Relaxed surfaces of Er5Ge3N (P63/mcm)

Miller indices refer to the conventional cell with roughly a = 8.4 Å, c = 6.3 Å. A slab's termination, or an adsorbate's site, needn't be the most stable one. Unless it was free, the lattice is the bulk crystal's, which may come from another functional.

A (11-22) slab (50 Er, 30 Ge and 10 N atoms), relaxed in r2SCAN:
90
Lattice="10.4121 0 0 0 14.3876 0 0 0 26.8341" pbc="T T F"
Ge 7.751 0 7.973
Ge 6.377 4.301 8.041
Ge 6.377 10.087 8.041
Er 2.322 1.615 8.184
Er 8.741 2.67 8.199
Er 8.741 11.718 8.199
Er 2.322 12.772 8.184
Er 3.62 4.836 8.314
Er 3.62 9.552 8.314
Er 6.965 7.194 8.363
N 3.812 0 8.627
Ge 0.85 4.226 8.581
Ge 0.85 10.162 8.581
Er 0.79 7.194 8.664
Ge 10.364 0 8.788
N 9.046 7.194 8.848
Er 5.606 1.579 9.216
Er 5.606 12.808 9.216
Ge 3.962 7.194 9.853
Er 9.23 5.546 10.361
Er 9.23 8.842 10.361
Ge 3.367 2.891 10.652
Ge 3.367 11.496 10.652
Er 0.388 2.333 10.849
Er 5.636 4.808 10.827
Er 5.636 9.58 10.827
Er 0.388 12.054 10.849
Er 3.393 0 11.011
N 5.732 0 11.009
Er 8.113 0 11.025
N 0.538 7.194 10.982
Ge 7.912 2.901 11.117
Ge 7.912 11.487 11.117
Er 2.156 5.574 11.613
Er 2.156 8.813 11.613
Ge 7.19 7.194 11.663
Ge 0.773 0 12.646
Er 5.932 1.6 12.776
Er 5.932 12.787 12.776
Ge 0.076 4.292 13.168
Ge 0.076 10.095 13.168
Er 10.398 7.194 13.275
N 7.57 0 13.417
Er 2.364 2.445 13.417
Er 7.57 4.827 13.417
N 2.364 7.194 13.417
Er 7.57 9.561 13.417
Er 2.364 11.942 13.417
Er 4.743 7.194 13.559
Ge 4.653 4.292 13.666
Ge 4.653 10.095 13.666
Er 9.208 1.6 14.058
Er 9.208 12.787 14.058
Ge 3.956 0 14.189
Er 2.573 5.574 15.221
Ge 7.95 7.194 15.171
Er 2.573 8.813 15.221
Ge 7.228 2.901 15.717
Ge 7.228 11.487 15.717
Er 1.335 0 15.823
Er 7.027 0 15.809
N 9.408 0 15.825
N 4.19 7.194 15.852
Er 4.34 2.333 15.985
Er 9.505 4.808 16.007
Er 9.505 9.58 16.007
Er 4.34 12.054 15.985
Ge 1.362 2.891 16.182
Ge 1.362 11.496 16.182
Er 5.91 5.546 16.474
Er 5.91 8.842 16.474
Ge 0.766 7.194 16.982
Er 9.534 1.579 17.618
Er 9.534 12.808 17.618
Ge 4.777 0 18.046
N 6.095 7.194 17.986
N 0.917 0 18.207
Er 3.938 7.194 18.17
Ge 3.879 4.226 18.253
Ge 3.879 10.162 18.253
Er 1.108 4.836 18.52
Er 8.176 7.194 18.471
Er 1.108 9.552 18.52
Er 6.4 2.67 18.636
Er 6.4 11.718 18.636
Er 2.407 1.615 18.651
Er 2.407 12.772 18.651
Ge 8.764 4.301 18.793
Ge 8.764 10.087 18.793
Ge 7.39 0 18.861

A (10-11) slab (30 Er, 18 Ge and 6 N atoms), relaxed in r2SCAN with the first 18 atoms held:
54
Lattice="8.3067 0 0 4.1533 9.5479 0 0 0 28.8781" pbc="T T F"
Er 8.307 0.514 12.432
Ge 1.676 2.973 12.37
Ge 3.352 7.224 12.827
Er 6.465 7.224 12.827
Er 4.153 4.385 13.221
Ge 5.829 1.926 13.283
Er 9.227 6.022 13.875
N 8.307 8.255 14.009
Er 3.233 0.941 14.143
Ge 6.631 5.037 14.735
Er 8.307 2.578 14.797
Ge 4.955 9.287 15.192
Er 10.148 9.287 15.192
Ge 2.478 3.99 15.648
Er 4.153 6.449 15.586
Er 7.386 8.086 16.24
N 4.153 0.771 16.374
Er 5.074 3.005 16.508
Er 3.954 5.73 7.788
Ge 3.518 2.925 8.037
Ge 5.952 8.602 8.095
Er 4.438 0.135 8.252
Er 6.398 3.392 8.482
Ge 10.02 7.236 8.506
Er 1.014 2.062 9.279
N 8.203 4.154 9.461
Er 7.434 6.419 9.506
Ge 6.668 1.079 10.05
Er 3.942 8.077 9.954
Ge 4.935 5.169 10.486
Er 10.121 5.187 10.503
Ge 6.629 9.293 10.631
Er 4.099 2.263 10.803
Er 7.346 3.984 11.638
N 8.308 6.247 11.682
Er 9.251 8.444 11.785
Er 8.323 4.746 17.183
Ge 9.973 7.169 17.15
Er 2.3 1.773 17.541
Ge 7.51 1.855 17.579
Er 4.167 8.59 17.99
Ge 5.861 6.148 18.066
Er 5.106 0.551 18.563
N 4.158 2.747 18.696
Er 3.201 5.074 18.753
Er 6.093 3.799 19.675
Er 8.491 6.944 19.738
Ge 6.569 9.281 19.771
Ge 9.096 3.968 19.999
Er 8.292 1.181 20.414
Ge 10.89 8.292 20.437
Er 3.346 2.753 20.78
N 4.407 4.698 20.785
Er 4.887 6.801 20.957

A (0001) slab (40 Er, 24 Ge and 8 N atoms), relaxed in r2SCAN:
72
Lattice="8.3067 0 0 0 14.3876 0 0 0 27.8357" pbc="T T F"
Er 4.101 2.358 7.651
Er 4.101 12.03 7.651
N 3.967 7.194 8.176
Ge 4.979 0 9.008
Ge 1.691 2.752 9.008
Ge 1.691 11.636 9.008
Ge 5.716 4.149 9.061
Ge 5.716 10.238 9.061
Er 5.858 7.194 9.151
Er 3.159 5.597 9.298
Er 3.159 8.791 9.298
Er 1.965 0 9.644
Er 7.314 1.683 9.564
Ge 0.67 7.194 9.618
Er 7.314 12.704 9.564
Er 8.268 4.66 10.457
Er 8.268 9.727 10.457
N 8.285 0 10.777
Er 4.108 2.437 10.829
Er 4.108 11.95 10.829
N 4.179 7.194 10.921
Ge 7.581 7.194 12.033
Ge 6.632 2.866 12.32
Er 5.076 5.593 12.312
Er 2.283 7.194 12.316
Er 5.076 8.794 12.312
Ge 6.632 11.522 12.32
Ge 3.35 0 12.414
Ge 2.478 4.29 12.372
Ge 2.478 10.098 12.372
Er 6.483 0 12.464
Er 0.961 1.642 12.536
Er 0.961 12.746 12.536
Er 8.248 4.839 13.798
Er 8.248 9.549 13.798
N 8.287 0 13.91
N 4.173 7.194 13.926
Er 4.212 2.355 14.038
Er 4.212 12.033 14.038
Er 3.192 5.552 15.299
Er 3.192 8.836 15.299
Ge 0.803 7.194 15.422
Er 5.977 7.194 15.372
Er 1.87 0 15.52
Er 7.384 1.6 15.523
Ge 1.675 2.904 15.463
Ge 5.828 4.328 15.515
Ge 5.828 10.06 15.515
Ge 1.675 11.484 15.463
Er 7.384 12.787 15.523
Ge 4.879 0 15.803
N 8.281 0 16.915
Er 0.046 4.756 17.006
Er 0.046 9.631 17.006
N 4.175 7.194 17.059
Er 4.192 2.533 17.379
Er 4.192 11.854 17.379
Ge 3.483 0 18.218
Er 2.189 7.194 18.191
Er 5.146 5.51 18.272
Er 5.146 8.877 18.272
Er 0.994 1.597 18.538
Er 0.994 12.791 18.538
Er 6.602 0 18.685
Ge 6.744 3.045 18.775
Ge 2.462 4.442 18.828
Ge 7.481 7.194 18.828
Ge 2.462 9.945 18.828
Ge 6.744 11.343 18.775
N 0.186 0 19.659
Er 0.052 4.836 20.184
Er 0.052 9.552 20.184

A (10-12) slab (40 Er, 24 Ge and 8 N atoms), relaxed in r2SCAN:
72
Lattice="8.3067 0 0 0 15.6976 0 0 0 26.7879" pbc="T T F"
Er 4.525 3.541 7.912
Er 1.896 0.61 8.009
Ge 4.77 0.756 8.032
Er 8.116 11.135 8.169
Ge 2.598 5.502 8.504
Ge 1.459 13.487 8.545
Er 4.9 7.265 8.678
Er 7.258 14.992 8.699
N 0.145 1.162 9.211
Ge 6.63 4.672 9.426
Ge 5.92 12.33 9.396
N 4.241 9.073 9.545
Er 0.277 6.831 9.68
Er 0.9 3.341 9.863
Er 3.3 11.008 9.87
Er 4.002 14.382 9.854
Ge 3.482 1.713 10.227
Ge 0.752 9.669 10.436
Er 6.462 1.931 10.509
Er 6.039 9.764 10.752
Er 4.053 4.632 10.929
Er 0.111 12.512 11.027
Er 0.945 0.412 11.298
Er 3.238 8.287 11.412
Ge 5.861 6.956 11.588
Ge 6.658 14.887 11.636
N 0.068 2.525 11.907
N 4.142 10.395 12.09
Ge 1.666 5.797 12.188
Ge 2.474 13.651 12.321
Er 7.368 4.589 12.609
Er 4.245 0.302 12.804
Er 5.092 12.452 12.772
Er 8.216 8.109 12.871
Ge 4.962 3.131 13.333
Er 1.803 3.151 13.377
Er 2.35 10.975 13.411
Ge 7.498 10.995 13.454
Er 4.245 6.016 13.917
Er 7.368 1.673 14.016
Er 8.215 13.824 13.984
Er 5.092 9.536 14.179
Ge 1.679 0.474 14.467
Ge 2.487 8.328 14.6
N 0.011 3.731 14.698
N 4.085 11.6 14.881
Ge 6.599 7.169 15.199
Ge 5.802 14.936 15.152
Er 0.915 5.839 15.376
Er 3.208 13.713 15.49
Er 4.042 1.613 15.761
Er 0.1 9.494 15.859
Er 6.421 4.362 16.036
Er 5.999 12.194 16.278
Ge 3.401 4.456 16.352
Ge 0.671 12.412 16.561
Er 0.853 3.117 16.917
Er 3.253 10.784 16.925
Er 0.151 15.441 16.933
Er 3.876 7.295 17.108
N 8.219 5.052 17.242
Ge 6.54 1.796 17.392
Ge 5.83 9.454 17.362
N 4.009 12.963 17.577
Er 7.56 6.861 18.11
Er 5.202 14.831 18.089
Ge 2.695 0.638 18.243
Ge 1.555 8.623 18.283
Er 4.344 2.99 18.618
Ge 7.69 13.369 18.756
Er 2.258 13.515 18.779
Er 7.935 10.584 18.875
